Relaxed surfaces of MgFe2PdO6 (R3)

Miller indices refer to the conventional cell with roughly a = 5.1 Å, c = 13.8 Å. A slab's termination, or an adsorbate's site, needn't be the most stable one. Unless it was free, the lattice is the bulk crystal's, which may come from another functional.

A (0001) slab (6 Fe, 3 Mg, 18 O and 3 Pd atoms), relaxed in r2SCAN+U with the first 10 atoms held:
30
Lattice="5.0992 0 0 -2.5496 4.416 0 0 0 27.4334" pbc="T T F"
Mg 0 2.944 11.748
O 1.522 0.072 12.535
O 4.275 1.282 12.535
O 1.851 3.061 12.535
Pd 2.55 1.472 13.53
Fe 0 0 13.936
O 3.325 0.1 14.808
O 0.974 1.486 14.808
O 3.35 2.83 14.808
Fe 0 2.944 15.685
Mg 0 0 7.637
O 1.886 0.021 7.928
O 4.138 1.623 7.928
O 1.624 2.772 7.928
Pd 0 2.944 8.992
Fe 2.55 1.472 9.062
O 0.81 1.545 10.212
O -1.617 2.942 10.212
O 0.806 4.345 10.212
Fe 0 0 11.01
Mg 2.55 1.472 16.144
O -0.855 1.586 17.257
O 1.604 2.883 17.257
O -0.749 4.363 17.257
Pd 0 0 18.244
Fe 0 2.944 18.62
Fe 2.55 1.472 18.883
O 0.775 1.39 19.436
O -1.734 3.049 19.436
O 0.958 4.393 19.436

A (01-12) slab (6 Fe, 3 Mg, 18 O and 3 Pd atoms, net moment 1.4 μB), relaxed in r2SCAN+U with the first 10 atoms held:
30
Lattice="5.0992 0 0 0 5.4514 0 0 0 24.0505" pbc="T T F"
O 3.35 1.212 10.877
O 4.275 3.914 10.951
Fe 0 2.012 11.254
Pd 2.55 4.855 11.329
O 0.974 0.486 12.007
O 1.522 3.261 11.97
Mg 2.55 1.765 12.845
Fe 0 4.402 12.787
O 4.401 2.49 13.171
O 3.325 5.189 13.174
O 0.908 3.5 7.21
O 1.721 0.722 7.263
Pd 0.046 1.714 7.549
Fe 2.431 4.398 7.676
O 4.018 0.123 8.158
O 3.512 2.875 8.179
Fe 2.556 1.359 9.042
Mg 5.055 4.091 9.09
O 0.799 2.13 9.538
O 1.796 4.878 9.493
O 1.727 1.561 14.608
O 0.813 4.286 14.579
Fe 2.576 5.041 15.016
Pd 0.02 2.488 15.076
O 4.106 0.908 15.808
O 3.557 3.533 15.852
Fe 2.436 1.931 16.405
Mg 0.131 4.807 16.497
O 1.892 0.187 16.818
O 0.862 2.878 16.856

A (10-17) slab (12 Fe, 6 Mg, 36 O and 6 Pd atoms), relaxed in r2SCAN+U with the first 24 atoms held:
60
Lattice="5.0992 0 0 -2.5496 11.2793 0 0 0 25.9532" pbc="T T F"
O 1.726 0.633 11.116
Fe 2.55 8.464 11.154
Mg 0 10.074 11.159
O 3.325 6.671 11.316
O 4.072 1.738 11.608
Pd 2.55 4.898 11.926
O 0.8 8.212 12.003
O 1.851 3.041 12.188
Fe 0 6.408 12.153
O -1.576 9.439 12.549
O -0.824 4.667 12.912
Fe 2.55 1.219 12.951
Mg 0 2.829 12.955
O 0.776 10.705 13.113
O 1.522 5.772 13.404
Pd 0 8.933 13.722
O 0.8 0.967 13.799
Fe 2.55 10.442 13.95
O -0.698 7.076 13.985
O 3.523 2.194 14.345
Fe 0 5.253 14.747
O 1.726 8.701 14.709
Mg 2.55 6.863 14.751
O 0.776 3.46 14.909
O -1.527 8.246 7.258
O 0.874 9.65 7.626
Pd 0.069 7.885 8.28
Fe 2.659 9.365 8.388
O -1.695 11.258 8.425
Fe 0.147 11.062 8.512
O -0.514 5.924 8.557
O 3.491 1.413 8.956
Mg 2.807 6.133 9.401
O 1.796 7.787 9.363
O 0.818 2.728 9.524
Fe -0.018 4.405 9.526
O -1.047 8.998 9.863
Pd -0.004 0.911 10.031
O 3.287 4.193 10.156
O 1.669 10.393 10.186
Fe 2.525 2.365 10.378
O 1.004 5.42 10.763
O -1.059 9.832 15.186
Pd 0.024 1.704 15.508
O 3.423 5.032 15.689
O 1.897 11.102 15.91
Fe 2.571 3.08 16.038
O 0.94 6.322 16.114
Mg 0.002 10.942 16.429
O 1.681 1.409 16.532
Fe 2.31 9.246 16.468
O -1.709 7.714 16.817
O 4.188 2.556 17.012
Pd 2.542 5.924 17.291
O 0.661 9.13 17.368
O 1.879 4.101 17.609
Fe 0.058 7.343 17.618
Mg -0.042 4.103 17.779
O -0.871 5.806 18.305
O 1.456 6.827 18.64

A (10-14) slab (8 Fe, 4 Mg, 24 O and 4 Pd atoms), relaxed in r2SCAN+U with the first 18 atoms held:
40
Lattice="5.0992 0 0 0 7.4645 0 0 0 25.125" pbc="T T F"
O 0.776 3.173 10.726
O 4.401 6.905 10.699
Pd 0 1.306 10.891
Fe 0 4.953 11.001
Mg 2.55 6.514 11.392
Fe 2.55 2.717 11.475
O 1.726 0.844 11.793
O 3.35 4.504 11.763
O 4.072 1.798 12.536
O 0.974 5.563 12.589
O 1.851 2.924 13.413
O 3.325 6.657 13.441
Pd 2.55 4.789 13.605
Fe 2.55 0.972 13.715
Mg 0 2.533 14.106
Fe 0 6.2 14.19
O 0.8 0.523 14.477
O 4.275 4.327 14.507
O 0.932 5.914 7.286
O 1.998 3.181 7.902
O 3.312 7.223 8.032
Pd 2.53 5.24 8.109
Fe 2.508 1.41 8.428
Fe 5.057 6.6 8.698
Mg 0.207 3.114 8.75
O 0.72 1.011 8.993
O 4.272 4.775 9.018
O 3.558 2.105 9.873
O 1.45 5.748 9.893
O 3.508 1.614 15.289
O 1.491 5.29 15.259
Pd 0.008 0.845 16.348
O 0.778 2.71 16.279
O 4.452 6.369 16.257
Fe 4.836 4.359 16.356
Mg 2.551 6.112 16.731
Fe 2.64 2.155 16.984
O 1.702 0.412 17.228
O 3.211 4.038 17.184
O 4.051 1.333 17.889
